Relaxed point defects in OB2Si34C35 (Pmm2)

Each is one defect in a periodic cell, named by the atoms that it adds and removes. Nearby atoms may have rearranged, and its site needn't be the most stable one. Unless it was free, the lattice is the bulk crystal's, which may come from another functional.

Si in place of one B atom (B3C70O2Si69, charge +1), loosely relaxed in r2SCAN:
144
Lattice="0 9.1537 -8.676 0 -9.1537 -8.676 -9.2342 0 -8.676" pbc="T T T"
C -6.152 0 -21.69
Si -7.702 -3.037 -20.622
Si -7.689 0 -20.616
Si -4.612 0 -20.586
Si -7.702 3.036 -20.622
C -7.705 -4.572 -19.534
C -7.688 -1.516 -19.517
C -4.61 -1.504 -19.475
C -7.689 1.516 -19.517
C -4.61 1.503 -19.475
C -7.705 4.572 -19.534
Si -9.196 -7.597 -18.473
Si -6.156 -4.569 -18.452
Si -9.231 -1.492 -18.473
Si -9.231 1.492 -18.473
Si -6.156 4.568 -18.452
Si -9.196 7.597 -18.473
Si -6.169 -1.507 -18.393
Si -3.061 -1.507 -18.379
Si -6.169 1.507 -18.392
Si -3.061 1.507 -18.379
O -9.23 0 -17.669
C -6.152 -3.055 -17.353
C -6.152 3.055 -17.353
C -9.231 -6.124 -17.343
C -9.232 -2.993 -17.349
C -9.232 2.993 -17.349
C -9.231 6.124 -17.343
C -6.23 0 -17.244
C -2.998 0 -17.233
Si -7.686 -6.076 -16.273
Si -4.618 -3.055 -16.264
Si -7.68 -2.989 -16.275
Si -7.68 2.989 -16.275
Si -4.618 3.055 -16.265
Si -7.686 6.076 -16.273
Si -4.623 0 -16.235
B -7.341 0 -16.034
B -1.921 0 -16
C -7.67 -1.396 -15.257
C -1.573 -1.406 -15.252
C -7.671 1.395 -15.257
C -1.573 1.406 -15.252
C -7.721 -7.637 -15.22
C -4.613 -4.581 -15.176
C -7.692 -4.544 -15.191
C -4.622 -1.533 -15.169
C -4.622 1.533 -15.17
C -7.692 4.544 -15.191
C -4.613 4.581 -15.176
C -7.721 7.637 -15.22
Si -6.158 -7.634 -14.106
Si -6.153 -4.575 -14.102
Si -3.068 -4.584 -14.101
Si -6.159 -1.514 -14.103
Si -3.09 -1.518 -14.099
Si -0.038 -1.492 -14.134
Si -6.159 1.514 -14.103
Si -3.09 1.518 -14.099
Si -0.038 1.492 -14.134
Si -6.153 4.574 -14.102
Si -3.068 4.584 -14.101
Si -6.158 7.634 -14.106
C -9.232 -3.015 -13.058
C -9.232 3.015 -13.059
C -6.159 -6.112 -13.018
C -3.065 -6.122 -13.009
C -3.07 -3.05 -13.021
C -6.157 -3.045 -13.017
C -0.009 -3.037 -13.045
C -9.233 0 -13.007
C -6.146 0 -13.001
C -3.088 0 -13.005
C 0.001 0 -13.015
C -6.157 3.044 -13.018
C -0.009 3.037 -13.045
C -3.07 3.05 -13.021
C -6.159 6.112 -13.018
C -3.065 6.122 -13.009
Si -7.699 -3.053 -11.956
Si -7.699 3.053 -11.956
Si -4.614 -6.126 -11.92
Si -1.519 -6.115 -11.937
Si -4.608 -3.044 -11.932
Si -1.535 -3.047 -11.942
Si -7.689 0 -11.947
Si -4.612 0 -11.915
Si -1.545 0 -11.939
Si -4.608 3.044 -11.932
Si -1.535 3.048 -11.942
Si -4.614 6.126 -11.92
Si -1.519 6.115 -11.937
C -4.615 -4.582 -10.856
C -1.53 -4.578 -10.851
C -4.615 4.581 -10.856
C -1.53 4.578 -10.851
C -1.515 -7.655 -10.805
C -7.68 -1.525 -10.848
C -4.594 -1.521 -10.825
C -1.537 -1.52 -10.843
C -7.681 1.525 -10.848
C -4.594 1.521 -10.825
C -1.537 1.52 -10.844
C -1.515 7.655 -10.805
Si -3.077 -4.579 -9.77
Si -0.001 -4.554 -9.766
Si -6.133 -1.539 -9.767
Si -6.133 1.539 -9.767
Si -3.077 4.579 -9.77
Si -0.001 4.554 -9.765
Si -3.051 -1.513 -9.72
Si -3.051 1.513 -9.72
O -8.997 0 -8.836
C -3.083 -6.096 -8.675
C -6.154 -3.06 -8.68
C -3.079 -3.059 -8.679
C -6.136 0 -8.689
C -6.154 3.059 -8.68
C -3.079 3.059 -8.679
C -3.083 6.096 -8.674
C -2.99 0 -8.576
Si -1.561 -6.138 -7.596
Si -4.613 -3.056 -7.595
Si -1.55 -3.002 -7.601
Si -7.618 0 -7.595
Si -4.598 0 -7.584
Si -1.55 3.002 -7.601
Si -4.613 3.056 -7.595
Si -1.561 6.138 -7.596
B -1.886 0 -7.364
C -1.564 -1.399 -6.582
C -1.564 1.399 -6.582
C -1.537 -4.571 -6.523
C -4.624 -1.527 -6.506
C -4.624 1.527 -6.506
C -1.537 4.571 -6.523
Si 0 -1.456 -5.493
Si 0 1.456 -5.493
Si -0.003 -4.568 -5.442
Si -3.077 -1.508 -5.427
Si -3.077 1.508 -5.427
Si -0.003 4.567 -5.442
C -3.078 0 -4.318
Si -1.531 0 -3.256
